Relaxed crystal structures

Lu2GeO5 (C2/c), relaxed in r2SCAN+rVV10:
{"group": "C2/c", "cell": {"a": 14.693, "b": 6.678, "c": 10.175, "beta": 122.01}, "sites": [["Lu", "8f", 0.0346, 0.2414, 0.4629], ["Lu", "8f", 0.1355, 0.1346, 0.836], ["Ge", "8f", 0.186, 0.4033, 0.3105], ["O", "8f", 0.0186, 0.1012, 0.9002], ["O", "8f", 0.0816, 0.4994, 0.1352], ["O", "8f", 0.1154, 0.1961, 0.3218], ["O", "8f", 0.1947, 0.1567, 0.6751], ["O", "8f", 0.2049, 0.4282, 0.9539]]}

BaGe2O5 (Cmce), relaxed in r2SCAN+rVV10:
{"group": "Cmce", "cell": {"a": 5.532, "b": 9.842, "c": 14.231}, "sites": [["Ba", "8f", 0, 0.1635, 0.0802], ["Ge", "8f", 0, -0.0033, 0.3599], ["Ge", "8f", 0, 0.1714, 0.8183], ["O", "8e", 0.25, 0.2538, 0.25], ["O", "8f", 0, -0.0043, 0.2384], ["O", "8f", 0, 0.1686, 0.4004], ["O", "16g", 0.2434, 0.0898, 0.9074]]}

Ga2GeO5 (Pnnm), relaxed in r2SCAN+rVV10:
{"group": "Pnnm", "cell": {"a": 8.085, "b": 8.262, "c": 5.835}, "sites": [["Ga", "4e", 0, 0, 0.2438], ["Ga", "4g", 0.1307, 0.3603, 0], ["Ge", "4g", 0.2468, 0.7519, 0], ["O", "4g", 0.0752, 0.1367, 0], ["O", "4g", 0.1006, 0.5985, 0], ["O", "4g", 0.4323, 0.6395, 0], ["O", "8h", 0.2286, 0.8744, 0.2439]]}

AlGeO3 (P-31m), relaxed in r2SCAN+rVV10:
{"group": "P-31m", "cell": {"a": 4.813, "c": 5.765}, "sites": [["Al", "2c", "1/3", "2/3", 0], ["Ge", "2e", 0, 0, 0.292], ["O", "6k", 0.3451, 0, 0.1804]]}

SrSnGeO5 (C2/c), relaxed in r2SCAN+rVV10:
{"group": "C2/c", "cell": {"a": 6.874, "b": 9.306, "c": 7.28, "beta": 113.14}, "sites": [["Sr", "4e", 0, 0.3362, 0.25], ["Sn", "4a", 0, 0, 0], ["Ge", "4e", 0, 0.6858, 0.25], ["O", "4e", 0, 0.0777, 0.25], ["O", "8f", 0.106, 0.2071, 0.6127], ["O", "8f", 0.1837, 0.4311, 0.9231]]}

SrSnGeO5 (P-1), relaxed in r2SCAN+rVV10:
{"group": "P-1", "cell": {"a": 5.838, "b": 5.715, "c": 7.284, "alpha": 101.71, "beta": 105.42, "gamma": 107.13}, "sites": [["Sr", "2i", 0.6725, 0.3447, 0.2251], ["Sn", "1a", 0, 0, 0], ["Sn", "1b", 0, 0, 0.5], ["Ge", "2i", 0.3204, 0.6903, 0.2636], ["O", "2i", 0.905, 0.06, 0.2391], ["O", "2i", 0.8849, 0.3085, 0.5985], ["O", "2i", 0.681, 0.0866, 0.8716], ["O", "2i", 0.7614, 0.6048, 0.9213], ["O", "2i", 0.3741, 0.2592, 0.5755]]}

NaGeNbO5 (P21/c), relaxed in r2SCAN+rVV10:
{"group": "P2_1/c", "cell": {"a": 6.72, "b": 8.895, "c": 7.48, "beta": 114.9}, "sites": [["Na", "4e", 0.2401, 0.0829, 0.2026], ["Ge", "4e", 0.2451, 0.0627, 0.7472], ["Nb", "4e", 0.2609, 0.7386, 0.9803], ["O", "4e", 0.0459, 0.1788, 0.5772], ["O", "4e", 0.1481, 0.5507, 0.3847], ["O", "4e", 0.2538, 0.677, 0.7464], ["O", "4e", 0.3669, 0.5472, 0.1269], ["O", "4e", 0.4337, 0.1884, 0.9128]]}

NaGeSbO5 (C2/c), relaxed in r2SCAN+rVV10:
{"group": "C2/c", "cell": {"a": 6.686, "b": 8.885, "c": 7.214, "beta": 114.47}, "sites": [["Na", "4e", 0, 0.3343, 0.25], ["Sb", "4a", 0, 0, 0], ["Ge", "4e", 0, 0.6862, 0.25], ["O", "4e", 0, 0.0798, 0.25], ["O", "8f", 0.1125, 0.2017, 0.6172], ["O", "8f", 0.191, 0.4361, 0.9244]]}

Ga2GeO5 (P-1), relaxed in r2SCAN+rVV10:
{"group": "P-1", "cell": {"a": 7.422, "b": 8.201, "c": 5.835, "alpha": 90.09, "beta": 101.16, "gamma": 105.97}, "sites": [["Ga", "2i", 0.3263, 0.7039, 0.4581], ["Ga", "2i", 0.2954, 0.6986, 0.95], ["Ga", "2i", 0.1003, 0.3863, 0.6384], ["Ga", "2i", 0.1136, 0.9182, 0.1676], ["Ge", "2i", 0.2978, 0.0646, 0.7083], ["Ge", "2i", 0.2917, 0.3326, 0.188], ["O", "2i", 0.1014, 0.1443, 0.128], ["O", "2i", 0.1219, 0.6839, 0.1808], ["O", "2i", 0.278, 0.4574, 0.9458], ["O", "2i", 0.2886, 0.9348, 0.9463], ["O", "2i", 0.1013, 0.1519, 0.6609], ["O", "2i", 0.1202, 0.6306, 0.6387], ["O", "2i", 0.2874, 0.4489, 0.4367], ["O", "2i", 0.2977, 0.9452, 0.4612], ["O", "2i", 0.503, 0.2665, 0.2432], ["O", "2i", 0.5033, 0.2416, 0.7584]]}

CaGe2O5 (Cmce), relaxed in r2SCAN+rVV10:
{"group": "Cmce", "cell": {"a": 5.387, "b": 9.616, "c": 13.314}, "sites": [["Ca", "8f", 0, 0.163, 0.0855], ["Ge", "8f", 0, -0.0072, 0.3659], ["Ge", "8f", 0, 0.1758, 0.8246], ["O", "8e", 0.25, 0.2463, 0.25], ["O", "8f", 0, -0.0043, 0.2357], ["O", "8f", 0, 0.1653, 0.4102], ["O", "16g", 0.2419, 0.0985, 0.9173]]}
